Relaxed surfaces of CoPd (R-3m)

Miller indices refer to the conventional cell with roughly a = 2.6 Å, c = 25.6 Å. A slab's termination, or an adsorbate's site, needn't be the most stable one. Unless it was free, the lattice is the bulk crystal's, which may come from another functional.

A (0001) slab (4 Co and 4 Pd atoms, net moment 9.3 μB), relaxed in r2SCAN:
8
Lattice="2.6663 0 0 -1.3332 2.3091 0 0 0 28.8906" pbc="T T F"
Pd 0 0 7.135
Co 0 1.539 9.235
Co 1.333 0.77 11.14
Pd 0 0 13.255
Pd 0 1.539 15.635
Co 1.333 0.77 17.751
Co 0 0 19.655
Pd 0 1.539 21.756

A (10-14) slab (10 Co and 10 Pd atoms, net moment 22.8 μB), relaxed in r2SCAN:
20
Lattice="2.6663 0 0 0 9.0332 0 0 0 23.0489" pbc="T T F"
Pd 1.333 1.109 7.033
Pd 0 7.547 6.962
Co 0 3.373 7.487
Co 1.333 5.442 7.558
Pd 1.333 8.201 9.236
Pd 0 1.65 9.326
Co 1.333 3.936 9.421
Co 0 5.971 9.527
Co 1.333 6.726 11.485
Pd 0 8.957 11.491
Pd 1.333 2.437 11.558
Co 0 4.669 11.564
Co 1.333 5.423 13.522
Co 0 7.458 13.628
Pd 1.333 0.711 13.723
Pd 0 3.193 13.813
Co 0 5.952 15.491
Co 1.333 8.021 15.561
Pd 0 1.252 16.016
Pd 1.333 3.848 16.087
